Relaxed structures from a DFT study of interstitial O in a stack of orthorhombic Hf0.5Zr0.5O2 between TiN(111) electrodes

They can include metastable forms and reference structures, such as a clean host or a free molecule. Learned potentials proposed many of the starting structures, and made any amorphous part.

A periodic cell (Hf36N60O145Ti80Zr36, net moment 1.2 μB), relaxed in r2SCAN:
357
Lattice="15.1531 0 0 0 10.5307 0 -2.4378 1.1262 24.9902" pbc="T T T"
Ti 10.141 2.766 0.001
Ti 2.656 5.438 0.038
Ti 1.089 8.012 0.012
Ti 2.68 0.156 0.069
Ti 1.079 2.737 0.052
N 7.174 1.084 1.034
N 8.676 3.696 1.047
N 11.703 3.673 1.033
N 10.196 6.296 0.984
N 13.217 6.299 1.044
N 10.233 1.023 1.08
N 4.16 1.078 1.103
N 13.268 1.065 1.125
N 14.733 3.646 1.11
N 2.611 3.683 1.097
N 5.638 3.723 1.054
N 1.106 6.297 1.109
N 4.14 6.339 1.101
N 7.161 6.347 1.053
N 2.601 8.932 1.123
N 8.677 8.941 1.058
N 11.717 8.916 1.075
N 14.741 8.92 1.087
N 5.648 8.983 1.085
N 1.088 1.024 1.157
Ti 5.654 1.946 2.249
Ti 7.168 4.555 2.24
Ti 10.191 4.584 2.233
Ti 13.195 4.552 2.23
Ti 8.67 7.189 2.219
Ti 11.707 7.192 2.232
Ti 8.668 1.931 2.256
Ti 11.711 1.931 2.252
Ti 2.651 1.969 2.295
Ti 1.143 4.571 2.274
Ti 4.142 4.573 2.307
Ti 2.618 7.2 2.311
Ti 5.652 7.223 2.252
Ti 14.733 7.164 2.305
Ti 1.094 9.785 2.291
Ti 4.148 9.834 2.315
Ti 7.17 9.83 2.257
Ti 10.196 9.834 2.29
Ti 13.233 9.764 2.272
Ti 14.742 1.907 2.515
N 1.3 2.941 3.449
N 5.659 0.194 3.506
N 8.688 0.179 3.495
N 4.151 2.807 3.539
N 7.169 2.814 3.487
N 10.181 2.809 3.499
N 13.06 2.917 3.451
N 8.684 5.444 3.476
N 11.689 5.449 3.491
N 14.728 5.44 3.549
N 5.654 5.454 3.499
N 13.204 8.045 3.527
N 4.135 8.06 3.537
N 7.178 8.076 3.491
N 10.198 8.061 3.493
N 14.725 10.476 3.461
N 11.729 0.179 3.553
N 2.626 5.447 3.556
N 1.102 8.042 3.559
N 2.624 10.684 3.569
O -0.35 1.926 4.52
Ti 7.182 1.031 4.712
Ti 10.181 1.067 4.744
Ti 5.642 3.674 4.75
Ti 8.681 3.7 4.707
Ti 7.166 6.309 4.695
Ti 10.186 6.341 4.733
Ti 5.66 8.939 4.747
Ti 8.686 8.952 4.716
Ti 1.243 0.928 4.813
Ti 4.149 1.051 4.784
Ti 2.61 3.69 4.801
Ti 11.691 3.683 4.77
Ti -0.454 3.821 4.756
Ti 1.115 6.298 4.819
Ti 4.134 6.306 4.789
Ti 13.165 6.318 4.761
Ti -0.424 8.935 4.777
Ti 2.641 8.897 4.819
Ti 11.689 8.94 4.786
Ti 13.162 1.022 4.863
N 5.693 1.94 5.931
N 8.675 1.917 5.918
N 10.18 4.54 5.928
N 7.173 4.574 5.866
N 5.663 7.2 5.925
N 8.679 7.177 5.922
N 10.17 9.804 5.933
N 7.168 9.86 5.902
N 2.618 1.887 6.018
N 11.689 1.952 5.993
N 1.088 4.543 6
N 4.149 4.531 5.995
N 13.163 4.612 5.991
N 2.627 7.148 5.995
N -0.449 7.177 5.989
N 11.687 7.217 5.955
N 1.085 9.797 6.005
N 4.158 9.803 5.958
N 13.149 9.841 6.024
N -0.643 1.826 6.71
Ti 7.209 2.86 7.012
Ti 5.728 5.429 7.003
Ti 8.66 5.39 7.044
Ti 7.183 8.106 6.985
Ti 5.639 10.731 7.025
Ti 4.212 2.767 7.144
Ti 10.158 2.752 7.11
Ti -0.466 5.423 7.111
Ti 11.602 5.502 7.072
Ti 10.192 8.03 7.119
Ti 4.198 8.085 7.117
Ti 13.207 8.097 7.092
Ti 8.672 10.679 7.053
Ti 11.557 10.754 7.114
Ti 1.074 2.809 7.198
Ti 13.133 2.95 7.237
Ti 2.636 5.379 7.157
Ti 1.084 8.061 7.154
Ti -0.502 10.569 7.213
Ti 2.662 10.599 7.192
O 5.818 9.008 8.131
O 5.829 3.685 8.188
O 7.147 6.355 8.163
O 1.272 1.053 8.425
O 8.698 3.628 8.439
O 1.141 6.387 8.374
O 4.249 0.917 8.49
O 9.908 1.015 8.497
O -0.593 3.696 8.515
O 9.945 6.264 8.464
O -0.627 8.686 8.502
O 8.689 8.82 8.457
Zr 2.697 2.243 9.569
Zr 10.475 4.482 9.57
Zr 0.808 4.717 9.605
Zr 2.633 7.535 9.575
Zr 10.444 9.756 9.581
Zr 0.71 9.942 9.615
Zr 8.099 1.852 9.722
Zr 4.929 4.432 9.847
Zr 8.114 7.105 9.769
Zr 13.117 7.078 9.823
Zr 4.848 9.642 9.795
Zr 13.106 1.751 9.925
O 6.67 0.589 10.608
O 6.655 3.17 10.721
O 11.751 3.215 10.734
O 6.67 5.837 10.698
O 6.622 8.435 10.701
O 11.731 8.482 10.719
O 11.698 0.567 10.835
O 11.726 5.847 10.799
O 1.786 0.7 11.025
O 1.408 3.262 11.001
O -0.792 5.586 11.017
O 1.345 8.536 11.046
O 9.176 0.511 11.098
O 9.213 3.132 11.111
O 9.189 5.777 11.081
O 1.801 5.979 11.059
O -0.807 10.831 11.109
O 4.025 2.902 11.173
O 9.186 8.384 11.168
O 3.964 8.157 11.26
O -1.086 2.83 11.474
O 14.017 8.074 11.505
O 4.397 10.697 11.6
O 4.425 5.406 11.678
Hf 7.745 9.746 11.934
Hf 5.55 1.798 12.001
Hf 12.929 4.446 12.041
Hf 7.761 4.474 11.958
Hf 5.527 7.08 12.022
Hf 10.562 1.855 12.069
Hf 10.594 7.11 12.058
Hf 12.901 9.689 12.079
Hf 0.504 1.784 12.226
Hf 2.731 4.44 12.195
Hf 0.482 7.053 12.232
Hf 2.72 9.698 12.174
O 6.909 0.668 13.239
O 11.903 0.632 13.327
O 6.473 3.303 13.256
O 11.532 3.279 13.291
O 6.915 5.937 13.267
O 11.917 5.896 13.304
O 11.517 8.537 13.3
O 6.468 8.573 13.252
O 1.446 3.166 13.491
O 1.781 5.795 13.517
O 1.433 8.432 13.509
O 1.784 11.067 13.507
O 8.871 3.991 13.738
O 9.534 1.368 13.806
O 9.543 6.626 13.795
O 8.852 9.272 13.751
O -0.596 1.285 13.934
O 4.548 1.41 13.907
O -1.247 3.987 13.875
O -0.601 6.543 13.939
O 4.551 6.687 13.944
O -1.26 9.253 13.902
O 3.789 3.951 13.956
O 3.783 9.229 13.953
Zr 7.839 2.249 14.565
Zr 12.901 2.215 14.623
Zr 10.522 4.843 14.591
Zr 5.474 4.877 14.556
Zr 7.846 7.513 14.557
Zr 12.905 7.482 14.631
Zr 5.466 10.135 14.555
Zr 10.504 10.11 14.602
Zr 2.856 2.164 14.742
Zr 2.844 7.439 14.746
Zr 0.406 4.791 14.774
Zr 0.41 10.064 14.771
O 6.876 0.846 15.848
O 6.495 3.493 15.842
O 6.488 8.754 15.842
O 11.891 0.854 15.902
O 11.531 3.482 15.877
O 6.884 6.109 15.856
O 11.892 6.115 15.886
O 11.528 8.75 15.877
O 1.774 0.862 16.022
O 1.445 3.483 16.045
O 1.775 6.13 16.027
O 1.438 8.752 16.053
O 8.886 2.824 16.338
O 8.885 8.09 16.333
O -1.215 2.81 16.407
O 4.456 5.433 16.362
O 9.51 5.433 16.372
O -1.224 8.068 16.422
O 4.451 10.704 16.356
O 9.502 10.707 16.38
O 3.839 2.81 16.465
O -0.611 5.442 16.504
O 3.835 8.082 16.466
O -0.612 10.708 16.503
Hf 5.52 1.895 17.103
Hf 10.524 1.904 17.14
Hf 7.843 4.525 17.128
Hf 5.515 7.159 17.094
Hf 10.527 7.171 17.123
Hf 7.831 9.795 17.122
Hf 2.82 4.546 17.225
Hf 12.871 4.522 17.168
Hf 2.82 9.81 17.225
Hf 12.865 9.793 17.172
Hf 0.428 1.901 17.268
Hf 0.429 7.166 17.276
O 6.513 3.237 18.399
O 11.514 3.271 18.435
O 6.84 5.881 18.424
O 11.869 5.904 18.435
O 6.498 8.508 18.412
O 11.511 8.53 18.427
O 6.838 11.147 18.434
O 1.754 5.818 18.527
O 1.757 11.089 18.522
O 11.859 11.163 18.456
O 1.446 3.192 18.596
O 1.452 8.459 18.598
O 4.45 1.348 18.782
O 4.445 6.617 18.769
O 9.481 1.393 18.88
O -1.257 3.986 18.914
O 3.838 3.962 18.925
O 8.846 4 18.919
O 9.482 6.638 18.855
O 3.837 9.234 18.931
O -1.257 9.256 18.914
O 8.843 9.27 18.881
O -0.615 1.355 19.011
O -0.611 6.62 19.019
Zr 7.843 2.231 19.741
Zr 12.872 2.25 19.724
Zr 5.462 4.874 19.663
Zr 10.491 4.896 19.69
Zr 7.847 7.479 19.695
Zr 12.865 7.519 19.713
Zr 5.452 10.151 19.68
Zr 10.469 10.153 19.705
Zr 2.89 2.162 19.773
Zr 0.387 4.814 19.793
Zr 2.903 7.43 19.777
Zr 0.392 10.08 19.786
O 1.704 0.958 21.038
O 6.438 3.554 20.991
O 1.712 6.219 21.046
O 11.447 8.824 21.044
O 11.417 3.551 21.057
O 4.205 5.788 21.101
O 6.772 6.156 21.087
O 11.887 6.177 21.053
O 6.431 8.79 21.054
O 4.184 11.048 21.114
O 6.739 11.432 21.092
O 11.904 11.451 21.088
O 1.41 3.596 21.244
O 1.407 8.86 21.237
O 8.93 8.209 21.317
O -1.262 2.979 21.407
O 3.876 3.097 21.419
O 9.405 5.627 21.363
O -1.251 8.246 21.397
O 3.869 8.348 21.431
O 9.419 10.92 21.36
O 8.85 2.933 21.473
O -0.714 5.522 21.488
O -0.698 10.795 21.485
Hf 7.897 9.803 22.112
Hf 0.285 1.947 22.169
Hf 5.333 1.999 22.209
Hf 7.88 4.628 22.157
Hf 2.855 4.745 22.222
Hf 0.277 7.194 22.173
Hf 5.356 7.235 22.208
Hf 12.818 9.896 22.245
Hf 2.836 9.976 22.214
Hf 10.491 2.019 22.269
Hf 12.789 4.647 22.28
Hf 10.471 7.262 22.265
O 12.207 3.035 23.622
O 6.347 3.059 23.648
O 11.098 5.64 23.572
O 4.604 5.683 23.594
O 12.236 8.317 23.604
O 1.624 11.031 23.644
O 10.972 10.953 23.622
O 4.734 11.056 23.627
O 1.633 5.756 23.65
O 0.221 8.342 23.833
O 7.758 11.01 23.752
O 0.184 3.05 23.851
Ti 10.792 3.907 24.93
Ti 4.724 4.014 24.9
Ti 9.285 6.512 24.873
Ti 3.225 6.606 24.944
Ti 6.183 6.582 24.911
Ti 12.333 6.602 24.923
Ti 10.819 9.19 24.904
Ti 4.678 9.281 24.903
Ti 9.308 1.202 24.979
Ti 3.211 1.301 24.966
Ti 6.307 1.281 24.977
Ti 12.305 1.32 24.977
Ti 1.651 3.971 24.98
Ti 1.659 9.243 24.984
Ti 7.774 9.217 24.969

A periodic cell (Hf36N60O145Ti80Zr36, net moment 1.1 μB), relaxed in r2SCAN:
357
Lattice="15.1531 0 0 0 10.5307 0 -2.4378 1.1262 24.9902" pbc="T T T"
Ti 1.09 2.758 0.027
Ti 10.15 2.772 0.005
Ti 4.079 2.852 0.007
Ti 1.085 8.029 0.022
Ti 4.09 8.127 0.002
Ti 2.657 0.177 0.069
Ti 2.649 5.438 0.059
N 7.171 1.097 1.035
N 8.687 3.709 1.04
N 11.718 3.673 1.05
N 10.211 6.302 0.986
N 7.165 6.356 1.049
N 1.1 1.028 1.126
N 10.245 1.028 1.075
N 4.144 1.091 1.109
N 13.25 1.059 1.079
N 2.584 3.683 1.117
N 5.634 3.729 1.06
N 14.733 3.673 1.085
N 1.103 6.294 1.125
N 13.233 6.302 1.056
N 4.132 6.353 1.105
N 2.59 8.947 1.126
N 8.684 8.947 1.055
N 11.733 8.925 1.084
N 14.749 8.946 1.11
N 5.644 8.981 1.08
Ti 8.679 1.951 2.244
Ti 7.178 4.564 2.228
Ti 10.208 4.586 2.233
Ti 8.684 7.197 2.213
Ti 11.734 7.199 2.244
Ti 7.166 9.837 2.238
Ti 11.737 1.936 2.254
Ti 14.733 1.923 2.306
Ti 2.605 1.964 2.314
Ti 5.64 1.965 2.275
Ti 13.237 4.547 2.26
Ti 1.103 4.563 2.312
Ti 4.117 4.577 2.296
Ti 2.608 7.217 2.32
Ti 5.65 7.223 2.259
Ti 14.733 7.184 2.308
Ti 1.106 9.835 2.329
Ti 4.151 9.841 2.293
Ti 10.204 9.841 2.295
Ti 13.237 9.81 2.278
N 5.653 0.216 3.507
N 8.706 0.187 3.478
N 11.727 0.174 3.52
N 7.168 2.826 3.494
N 10.212 2.815 3.492
N 13.228 2.809 3.528
N 11.718 5.439 3.494
N 14.732 5.44 3.544
N 5.65 5.467 3.492
N 8.698 5.454 3.469
N 4.126 8.083 3.533
N 7.184 8.091 3.481
N 10.211 8.067 3.494
N 13.225 8.065 3.529
N 2.606 0.178 3.554
N 14.733 0.18 3.553
N 1.092 2.812 3.559
N 4.132 2.814 3.554
N 2.606 5.441 3.553
N 1.087 8.072 3.555
Ti 7.258 0.999 4.649
Ti 4.043 1.001 4.724
Ti 10.222 1.082 4.737
Ti 8.692 3.711 4.692
Ti 5.641 3.79 4.698
Ti 7.186 6.323 4.698
Ti 10.212 6.348 4.719
Ti 5.643 8.979 4.731
Ti 8.687 8.968 4.723
Ti 13.198 1.03 4.787
Ti 1.093 1.056 4.831
Ti -0.421 3.697 4.771
Ti 2.636 3.699 4.808
Ti 11.708 3.689 4.765
Ti 1.106 6.321 4.811
Ti 4.113 6.309 4.783
Ti 13.192 6.296 4.778
Ti 2.615 8.941 4.803
Ti 11.72 8.943 4.775
Ti -0.426 8.961 4.783
N 7.171 4.597 5.846
N 7.175 9.865 5.845
N 8.701 1.933 5.892
O 5.681 1.976 5.905
N 10.2 4.553 5.918
N 5.676 7.229 5.914
N 8.699 7.187 5.911
N 11.712 7.216 5.948
N 4.145 9.829 5.95
N 10.191 9.81 5.938
N -0.438 1.927 5.991
N 2.644 1.904 5.992
N 11.724 1.96 5.952
N 1.096 4.575 5.988
N 4.149 4.56 5.97
N 13.18 4.592 5.987
N -0.444 7.196 5.982
N 2.617 7.178 5.976
N 1.088 9.836 5.992
N 13.17 9.858 5.994
Ti 7.294 2.899 7.034
Ti 5.703 5.446 6.986
Ti 8.664 5.396 7.023
Ti 7.209 8.159 6.972
Ti 5.742 10.726 7.029
Ti 1.105 2.819 7.13
Ti 10.217 2.75 7.095
Ti 13.259 2.871 7.086
Ti -0.471 5.434 7.108
Ti 2.646 5.407 7.14
Ti 11.632 5.507 7.079
Ti 10.219 8.005 7.106
Ti 1.083 8.089 7.133
Ti 4.189 8.105 7.087
Ti 13.238 8.133 7.084
Ti -0.495 10.689 7.119
Ti 8.618 10.719 7.054
Ti 11.617 10.773 7.082
Ti 4.162 2.853 7.173
Ti 2.674 10.642 7.154
N 7.141 1.123 8.121
O 5.832 3.73 8.13
O 7.172 6.379 8.133
O 5.808 9.022 8.113
O 1.212 1.113 8.336
O 1.168 6.402 8.347
O 9.982 1.017 8.446
O -0.552 3.53 8.421
O 8.72 3.609 8.43
O 9.959 6.276 8.44
O -0.582 8.781 8.428
O 8.716 8.835 8.437
O 4.192 0.912 8.452
Zr 2.678 2.277 9.543
Zr 10.471 9.751 9.546
Zr 10.466 4.487 9.553
Zr 0.734 4.736 9.567
Zr 2.624 7.559 9.56
Zr 0.711 9.993 9.566
Zr 8.082 1.806 9.742
Zr 13.119 1.725 9.821
Zr 4.937 4.385 9.847
Zr 13.102 7.009 9.813
Zr 8.083 7.112 9.779
Zr 4.821 9.675 9.769
O 6.634 3.164 10.72
O 11.728 3.192 10.687
O 6.662 5.831 10.693
O 6.615 8.433 10.696
O 11.709 8.46 10.697
O 6.674 0.575 10.758
O 11.718 0.558 10.799
O 11.708 5.824 10.8
O 1.769 0.722 10.993
O 1.368 3.28 10.972
O -0.813 5.549 11.034
O 1.768 5.989 11.017
O 1.313 8.556 11.007
O 9.174 5.773 11.053
O -0.812 10.807 11.067
O 9.194 11.01 11.074
O 4.002 2.9 11.17
O 9.2 3.133 11.183
O 3.957 8.17 11.233
O 9.168 8.369 11.172
O 14.032 2.798 11.433
O 13.994 8.044 11.467
O 4.381 5.432 11.612
O 4.352 10.718 11.577
Hf 5.528 1.788 12.033
Hf 10.572 1.837 12.041
Hf 12.901 4.408 12.025
Hf 7.758 4.462 11.964
Hf 5.511 7.077 12.009
Hf 7.74 9.737 11.961
Hf 12.894 9.677 12.04
Hf 10.579 7.103 12.051
Hf 2.698 9.704 12.148
Hf 0.481 1.792 12.194
Hf 2.705 4.445 12.157
Hf 0.467 7.059 12.207
O 11.9 0.616 13.304
O 6.889 0.651 13.3
O 6.468 3.292 13.262
O 11.518 3.262 13.277
O 6.893 5.928 13.263
O 11.904 5.882 13.297
O 11.51 8.528 13.284
O 6.458 8.558 13.254
O 1.429 3.168 13.464
O 1.769 5.796 13.488
O 1.424 8.43 13.482
O 1.766 11.068 13.48
O 9.527 1.36 13.788
O 8.845 3.997 13.775
O 9.527 6.618 13.784
O 8.845 9.26 13.77
O -0.608 1.279 13.913
O 4.526 1.397 13.919
O 3.782 3.949 13.918
O -1.256 3.971 13.853
O -0.609 6.54 13.925
O 4.531 6.671 13.92
O -1.261 9.24 13.868
O 3.771 9.226 13.93
Zr 7.837 2.233 14.572
Zr 12.893 2.204 14.61
Zr 10.511 4.837 14.587
Zr 5.462 4.864 14.556
Zr 7.835 7.5 14.558
Zr 12.894 7.474 14.614
Zr 5.449 10.121 14.575
Zr 10.502 10.108 14.59
Zr 2.832 2.17 14.72
Zr 0.394 4.791 14.748
Zr 2.833 7.436 14.723
Zr 0.398 10.059 14.745
O 6.483 3.486 15.845
O 6.482 8.746 15.847
O 6.865 0.843 15.874
O 11.883 0.846 15.889
O 11.523 3.475 15.867
O 6.871 6.103 15.854
O 11.884 6.11 15.879
O 11.52 8.743 15.867
O 1.767 0.855 16.003
O 1.432 3.478 16.024
O 1.767 6.122 16.008
O 1.426 8.745 16.032
O 8.877 2.814 16.349
O 8.873 8.08 16.341
O -1.226 2.803 16.397
O 3.826 2.807 16.448
O 4.445 5.429 16.357
O 9.503 5.429 16.373
O -1.233 8.064 16.407
O 3.827 8.077 16.448
O 4.444 10.694 16.374
O 9.495 10.702 16.372
O -0.619 5.436 16.486
O -0.621 10.703 16.485
Hf 5.505 1.894 17.106
Hf 10.519 1.897 17.134
Hf 7.834 4.519 17.123
Hf 5.505 7.155 17.093
Hf 10.52 7.166 17.119
Hf 7.825 9.793 17.124
Hf 2.807 4.54 17.211
Hf 12.862 4.518 17.158
Hf 2.803 9.8 17.215
Hf 12.859 9.785 17.161
Hf 0.42 1.894 17.251
Hf 0.42 7.16 17.257
O 6.504 3.234 18.4
O 11.508 3.267 18.427
O 6.832 5.877 18.421
O 11.862 5.898 18.431
O 6.488 8.504 18.414
O 11.505 8.525 18.422
O 6.831 11.143 18.446
O 11.855 11.158 18.446
O 1.747 5.817 18.516
O 1.748 11.088 18.509
O 1.437 3.191 18.579
O 1.442 8.456 18.583
O 4.443 1.352 18.793
O 4.437 6.616 18.769
O 9.477 1.388 18.877
O -1.264 3.983 18.905
O 3.828 3.961 18.914
O 8.836 3.996 18.919
O 9.477 6.636 18.857
O 3.824 9.232 18.926
O -1.264 9.251 18.907
O 8.837 9.266 18.884
O -0.622 1.35 18.997
O -0.62 6.616 19.003
Zr 7.835 2.224 19.735
Zr 12.866 2.245 19.713
Zr 5.453 4.869 19.658
Zr 10.481 4.894 19.686
Zr 7.839 7.476 19.694
Zr 12.861 7.513 19.708
Zr 5.44 10.146 19.682
Zr 10.467 10.15 19.699
Zr 2.875 2.167 19.766
Zr 0.38 4.813 19.782
Zr 2.891 7.428 19.77
Zr 0.384 10.079 19.776
O 1.697 0.953 21.028
O 6.429 3.55 20.99
O 11.411 3.545 21.048
O 1.704 6.217 21.044
O 11.439 8.819 21.043
O 4.198 5.776 21.102
O 6.765 6.152 21.085
O 11.879 6.176 21.051
O 6.421 8.789 21.057
O 4.181 11.036 21.127
O 6.733 11.43 21.097
O 11.899 11.446 21.079
O 1.406 3.593 21.23
O 1.394 8.855 21.229
O 8.918 8.205 21.322
O -1.265 2.976 21.398
O 3.865 3.092 21.417
O 9.399 5.624 21.366
O -1.258 8.239 21.397
O 3.855 8.338 21.428
O 9.413 10.914 21.355
O 8.842 2.928 21.467
O -0.719 5.524 21.477
O -0.704 10.791 21.477
Hf 7.889 9.804 22.113
Hf 0.282 1.941 22.166
Hf 5.329 2.001 22.206
Hf 7.873 4.621 22.156
Hf 2.846 4.742 22.221
Hf 0.272 7.191 22.179
Hf 5.348 7.229 22.203
Hf 12.814 9.89 22.245
Hf 2.823 9.968 22.209
Hf 10.484 2.014 22.254
Hf 12.789 4.642 22.264
Hf 10.466 7.263 22.262
O 12.202 3.042 23.612
O 4.595 5.69 23.599
O 11.079 5.654 23.573
O 12.226 8.317 23.612
O 1.623 11.038 23.642
O 10.969 10.952 23.614
O 4.739 11.073 23.639
O 6.343 3.06 23.651
O 1.627 5.758 23.655
O 0.198 3.056 23.842
O 0.212 8.337 23.841
O 7.764 11.008 23.756
Ti 10.78 3.935 24.903
Ti 4.722 4.017 24.906
Ti 9.308 6.516 24.901
Ti 6.188 6.59 24.909
Ti 12.334 6.58 24.936
Ti 10.83 9.204 24.918
Ti 4.68 9.296 24.908
Ti 9.334 1.215 24.976
Ti 3.209 1.316 24.966
Ti 6.31 1.282 24.978
Ti 12.315 1.303 24.952
Ti 3.221 6.608 24.951
Ti 7.793 9.225 24.977
